Relaxed structures from a DFT study of Co(iPr-dad)2 adsorbed on Si-terminated CoSi2(111) precovered with 4.0 I per nm²

They can include metastable forms and reference structures, such as a clean host or a free molecule. Learned potentials proposed many of the starting structures, and made any amorphous part.

A slab (C16Co49H32I6N4Si96), relaxed in rev-vdW-DF2 with the first 72 atoms held:
203
Lattice="13.1029 0 0 -6.5515 11.3475 0 0 0 35" pbc="T T F"
Si 4.368 0 6
Si 10.919 0 6
Si 1.092 1.891 6
Si 7.643 1.891 6
Si -2.184 3.783 6
Si 4.368 3.783 6
Si 1.092 5.674 6
Si 7.643 5.674 6
Si -2.184 7.565 6
Si 4.368 7.565 6
Si -5.46 9.456 6
Si 1.092 9.456 6
Co 2.184 0 6.772
Co 8.735 0 6.772
Co -1.092 1.891 6.772
Co 5.46 1.891 6.772
Co 2.184 3.783 6.772
Co 8.735 3.783 6.772
Co -1.092 5.674 6.772
Co 5.459 5.674 6.772
Co -4.368 7.565 6.772
Co 2.184 7.565 6.772
Co -1.092 9.456 6.772
Co 5.459 9.456 6.772
Si 0 0 7.544
Si 6.551 0 7.544
Si 3.276 1.891 7.544
Si 9.827 1.891 7.544
Si 0 3.783 7.544
Si 6.551 3.783 7.544
Si -3.276 5.674 7.544
Si 3.276 5.674 7.544
Si 0 7.565 7.544
Si 6.551 7.565 7.544
Si -3.276 9.456 7.544
Si 3.276 9.456 7.544
Si 2.184 0 9.088
Si 8.735 0 9.088
Si -1.092 1.891 9.088
Si 5.46 1.891 9.088
Si 2.184 3.783 9.088
Si 8.735 3.783 9.088
Si -1.092 5.674 9.088
Si 5.459 5.674 9.088
Si -4.368 7.565 9.088
Si 2.184 7.565 9.088
Si -1.092 9.456 9.088
Si 5.459 9.456 9.088
Co 0 0 9.861
Co 6.551 0 9.861
Co 3.276 1.891 9.861
Co 9.827 1.891 9.861
Co 0 3.783 9.861
Co 6.551 3.783 9.861
Co -3.276 5.674 9.861
Co 3.276 5.674 9.861
Co 0 7.565 9.861
Co 6.551 7.565 9.861
Co -3.276 9.456 9.861
Co 3.276 9.456 9.861
Si 4.368 0 10.633
Si 10.919 0 10.633
Si 1.092 1.891 10.633
Si 7.643 1.891 10.633
Si -2.184 3.783 10.633
Si 4.368 3.783 10.633
Si 1.092 5.674 10.633
Si 7.643 5.674 10.633
Si -2.184 7.565 10.633
Si 4.368 7.565 10.633
Si -5.46 9.456 10.633
Si 1.092 9.456 10.633
Si 6.537 0.004 12.178
Si 3.284 1.876 12.175
Si 9.839 1.894 12.181
Si 0.018 3.777 12.176
Si 6.566 3.774 12.177
Si -3.256 5.689 12.172
Si 3.276 5.687 12.177
Si 0.004 7.577 12.181
Si 6.553 7.582 12.174
Si -3.29 9.447 12.185
Si 3.259 9.466 12.177
Si 6.532 11.339 12.178
Co 1.105 1.868 12.929
Co 7.656 1.877 12.948
Co -2.165 3.801 12.93
Co 4.372 3.781 12.912
Co 1.087 5.678 12.948
Co 7.66 5.684 12.897
Co 4.372 7.592 12.945
Co -2.172 7.565 12.971
Co 1.078 9.478 12.967
Co 7.624 9.466 12.979
Co -2.194 11.33 12.966
Co 4.348 11.338 12.976
Si -1.085 1.895 13.678
Si 5.461 1.89 13.696
Si 2.195 3.776 13.675
Si 8.748 3.788 13.682
Si -1.077 5.678 13.746
Si 5.467 5.679 13.65
Si -4.371 7.57 13.716
Si 2.186 7.57 13.699
Si -1.103 9.45 13.749
Si -4.372 11.336 13.745
Si 8.724 0.004 13.766
Si 5.448 9.472 13.768
Si 1.109 1.878 15.21
Si 7.674 1.919 15.244
Si -2.174 3.827 15.216
Si 4.392 3.804 15.209
Si 1.106 5.638 15.247
Si 7.64 5.645 15.169
Si 4.4 7.564 15.235
Si 10.869 0.024 15.269
Si -2.196 7.517 15.268
Si 7.59 9.447 15.279
Si 1.073 9.474 15.252
Si -2.196 11.344 15.255
Co 5.479 5.675 15.936
Co -1.105 1.918 15.971
Co 5.476 1.897 16.004
Co 2.201 3.767 15.977
Co 8.745 3.795 15.992
Co 2.2 7.541 16.009
Co 8.71 7.55 16.043
Co -1.081 5.663 16.122
Co -1.108 9.414 16.108
Co -4.353 11.336 16.108
Co 5.436 9.505 16.161
Co 2.154 11.332 16.17
Si -0.042 0.097 16.623
Si 6.498 0.05 16.625
Si 3.333 1.947 16.621
Si 0.055 3.709 16.625
Si 0.081 7.543 16.58
Si -3.322 9.391 16.574
Si 3.225 9.382 16.598
Si 9.873 1.992 16.68
Si 6.553 3.799 16.651
Si 3.326 5.666 16.703
Si 9.736 5.661 16.697
Si 6.563 7.478 16.678
I 1.71 0.26 18.748
I 9.109 0.451 18.773
I -1.465 5.578 18.795
I 5.386 8.868 18.765
I -1.095 9.952 18.757
H 7.706 5.541 19.133
I 3.197 4.655 19.227
H 6.477 3.465 19.305
H 5.994 5.898 19.458
H 2.309 7.527 19.674
C 6.907 5.469 19.889
H 8.774 3.436 20.034
H 0.579 7.79 19.995
C 6.708 4.005 20.251
C 1.572 7.731 20.462
C 7.999 3.398 20.814
H 7.203 6.081 20.751
H 5.747 1.681 20.936
H 1.8 8.716 20.902
H 0.899 3.177 21.034
H 7.873 2.348 21.111
N 5.526 3.778 21.127
H 1.297 5.69 21.054
C 5.163 2.522 21.323
C 1.58 6.64 21.532
H 8.371 3.963 21.682
Co 4.2 5.042 21.694
H 1.162 1.656 21.92
C 3.926 2.355 21.978
C 0.938 2.727 22.037
N 2.949 6.445 22.06
H 3.512 1.374 22.224
N 3.294 3.493 22.242
H -0.457 6.926 22.191
H -0.058 2.816 22.497
H 7.048 4.987 22.604
C 0.552 6.948 22.63
N 5.333 6.132 22.706
H 7.73 7.433 22.693
C 3.451 7.428 22.799
C 1.98 3.426 22.916
H 1.674 4.468 23.057
H 0.701 7.949 23.062
H 2.872 8.319 23.052
C 4.768 7.231 23.218
C 6.597 5.675 23.322
H 0.59 6.214 23.448
C 7.599 6.802 23.584
H 8.574 6.363 23.84
H 5.275 7.877 23.935
H 2.376 1.72 24.231
C 2.103 2.784 24.3
H 5.603 4.043 24.357
H 7.3 7.444 24.426
C 6.286 4.873 24.59
H 1.14 2.85 24.828
H 2.865 3.3 24.901
H 7.211 4.458 25.017
H 5.81 5.515 25.348

A slab (C16Co49H32I6N4Si96, net moment 1.3 μB), relaxed in rev-vdW-DF2 with the first 72 atoms held:
203
Lattice="13.1029 0 0 -6.5515 11.3475 0 0 0 35" pbc="T T F"
Si 4.368 0 6
Si 10.919 0 6
Si 1.092 1.891 6
Si 7.643 1.891 6
Si -2.184 3.783 6
Si 4.368 3.783 6
Si 1.092 5.674 6
Si 7.643 5.674 6
Si -2.184 7.565 6
Si 4.368 7.565 6
Si -5.46 9.456 6
Si 1.092 9.456 6
Co 2.184 0 6.772
Co 8.735 0 6.772
Co -1.092 1.891 6.772
Co 5.46 1.891 6.772
Co 2.184 3.783 6.772
Co 8.735 3.783 6.772
Co -1.092 5.674 6.772
Co 5.459 5.674 6.772
Co -4.368 7.565 6.772
Co 2.184 7.565 6.772
Co -1.092 9.456 6.772
Co 5.459 9.456 6.772
Si 0 0 7.544
Si 6.551 0 7.544
Si 3.276 1.891 7.544
Si 9.827 1.891 7.544
Si 0 3.783 7.544
Si 6.551 3.783 7.544
Si -3.276 5.674 7.544
Si 3.276 5.674 7.544
Si 0 7.565 7.544
Si 6.551 7.565 7.544
Si -3.276 9.456 7.544
Si 3.276 9.456 7.544
Si 2.184 0 9.088
Si 8.735 0 9.088
Si -1.092 1.891 9.088
Si 5.46 1.891 9.088
Si 2.184 3.783 9.088
Si 8.735 3.783 9.088
Si -1.092 5.674 9.088
Si 5.459 5.674 9.088
Si -4.368 7.565 9.088
Si 2.184 7.565 9.088
Si -1.092 9.456 9.088
Si 5.459 9.456 9.088
Co 0 0 9.861
Co 6.551 0 9.861
Co 3.276 1.891 9.861
Co 9.827 1.891 9.861
Co 0 3.783 9.861
Co 6.551 3.783 9.861
Co -3.276 5.674 9.861
Co 3.276 5.674 9.861
Co 0 7.565 9.861
Co 6.551 7.565 9.861
Co -3.276 9.456 9.861
Co 3.276 9.456 9.861
Si 4.368 0 10.633
Si 10.919 0 10.633
Si 1.092 1.891 10.633
Si 7.643 1.891 10.633
Si -2.184 3.783 10.633
Si 4.368 3.783 10.633
Si 1.092 5.674 10.633
Si 7.643 5.674 10.633
Si -2.184 7.565 10.633
Si 4.368 7.565 10.633
Si -5.46 9.456 10.633
Si 1.092 9.456 10.633
Si 6.563 0.007 12.172
Si 13.1 0 12.182
Si 3.261 1.886 12.18
Si 9.839 1.904 12.175
Si 0.003 3.777 12.171
Si 6.548 3.788 12.182
Si -3.261 5.676 12.181
Si 3.258 5.663 12.174
Si 0.002 7.573 12.185
Si 6.549 7.559 12.169
Si -3.267 9.442 12.173
Si 3.273 9.479 12.176
Co 7.657 1.894 12.94
Co 4.349 3.779 12.942
Co 7.651 5.685 12.945
Co 4.356 7.564 12.89
Co 7.652 9.439 12.926
Co -2.177 11.339 12.916
Co 10.914 0.022 12.971
Co 1.078 1.893 12.974
Co -2.164 3.782 12.97
Co 1.082 5.667 12.961
Co -2.18 7.568 12.987
Co 1.096 9.478 12.965
Si 5.457 1.897 13.678
Si 2.174 3.774 13.743
Si 8.737 3.795 13.696
Si -1.088 5.683 13.74
Si 5.45 5.671 13.684
Si -4.362 7.558 13.744
Si 2.181 7.572 13.692
Si -1.079 9.464 13.725
Si 5.455 9.454 13.671
Si -4.368 11.334 13.685
Si 8.744 0.016 13.754
Si 12.013 1.884 13.767
Si 4.356 7.542 15.15
Si 7.635 1.908 15.221
Si -2.176 3.774 15.245
Si 4.332 3.778 15.24
Si 1.117 5.654 15.249
Si 7.597 5.703 15.235
Si 7.631 9.403 15.203
Si -2.179 11.345 15.183
Si 1.099 1.842 15.267
Si -2.183 7.595 15.277
Si 1.134 9.477 15.255
Si 4.379 11.318 15.271
Co 5.45 1.903 15.99
Co 8.713 3.8 16.025
Co 5.438 5.66 16.001
Co 2.191 7.557 16.014
Co 5.46 9.415 15.967
Co -4.363 11.326 15.996
Co 8.752 0.018 16.137
Co 2.146 3.765 16.11
Co -1.109 5.717 16.098
Co -4.355 7.576 16.13
Co -1.062 9.501 16.075
Co 11.997 1.875 16.162
Si 6.524 0.097 16.577
Si 9.773 1.977 16.612
Si -0.025 3.789 16.578
Si 9.78 5.633 16.559
Si 0.072 7.582 16.593
Si -3.289 9.525 16.591
Si 3.319 1.81 16.671
Si 6.528 3.791 16.655
Si 3.311 5.732 16.656
Si 6.441 7.545 16.688
Si 3.343 9.364 16.676
Si 6.599 11.216 16.655
I 2.659 3.44 18.735
I -0.972 5.118 18.735
I -1.115 9.021 18.725
I 12.358 1.226 18.768
I 8.24 7.65 18.755
I 2.34 10.868 18.777
H 6.002 0.729 19.54
H 7.343 2.456 19.487
H 6.433 4.784 19.535
H 2.471 7.272 19.718
H 4.333 5.663 19.8
H 4.962 7.986 20.002
H 8.13 4.713 20.055
H -2.911 11.204 20.134
C 5.322 1.276 20.201
C 7.106 4.415 20.324
C 4.041 0.793 20.534
C 7.033 2.905 20.454
H 1.905 5.784 20.513
C 2.592 6.637 20.609
H 1.458 0.944 20.706
N 5.658 2.447 20.723
C 4.049 6.173 20.734
C 4.978 7.376 20.919
H 6.015 7.062 21.101
N 3.329 1.59 21.324
H 9.019 2.671 21.282
H 6.832 4.897 21.275
C 7.984 2.401 21.543
H 2.297 7.221 21.496
H 7.927 1.307 21.647
C 1.961 1.154 21.67
H 1.193 3.186 21.746
Co 4.19 3.248 21.692
H 4.655 8.024 21.749
N 4.164 5.152 21.803
H -4.059 10.399 21.97
C 1.194 2.274 22.362
H 0.149 1.97 22.523
H 7.733 2.86 22.511
C -4.595 11.206 22.489
H -5.631 10.872 22.651
H 5.552 1.028 23.064
C 4.138 5.576 23.066
H 1.636 2.521 23.34
H 4.06 6.635 23.323
H 2.427 0.008 23.472
N 4.332 3.333 23.598
C 5.585 1.29 24.129
C 4.219 4.577 24.053
H 3.48 1.599 24.323
H 6.533 1.811 24.327
C 4.401 2.18 24.509
H 5.566 0.363 24.721
H 4.19 4.815 25.117
C 4.433 2.533 25.995
H 5.329 3.12 26.25
H 3.542 3.095 26.311
H 4.465 1.603 26.581
